Relaxed crystal structures

WFeSi (Cmcm), no spin, relaxed in r2SCAN:
{"group": "Cmcm", "cell": {"a": 4.725, "b": 8.056, "c": 7.609}, "sites": [["W", "8f", 0, 0.3323, 0.0644], ["Fe", "8g", 0.2512, 0.0781, 0.25], ["Si", "4a", 0, 0, 0], ["Si", "4c", 0, 0.8183, 0.25]]}

ReFeSi (Cmcm), relaxed in r2SCAN:
{"group": "Cmcm", "cell": {"a": 4.623, "b": 8.024, "c": 7.649}, "sites": [["Re", "8f", 0, 0.3344, 0.0643], ["Fe", "8g", 0.2502, 0.0754, 0.25], ["Si", "4a", 0, 0, 0], ["Si", "4c", 0, 0.8162, 0.25]]}

ReCoSi (Cmcm), relaxed in r2SCAN:
{"group": "Cmcm", "cell": {"a": 4.714, "b": 7.871, "c": 7.493}, "sites": [["Re", "8f", 0, 0.3323, 0.0657], ["Co", "8g", 0.2502, 0.0725, 0.25], ["Si", "4a", 0, 0, 0], ["Si", "4c", 0, 0.8117, 0.25]]}

ReCoSi (Imma), relaxed in r2SCAN:
{"group": "Imma", "cell": {"a": 4.675, "b": 4.66, "c": 6.376}, "sites": [["Re", "4e", 0, 0.25, 0.6214], ["Co", "4c", 0.25, 0.25, 0.25], ["Si", "4a", 0, 0, 0]]}
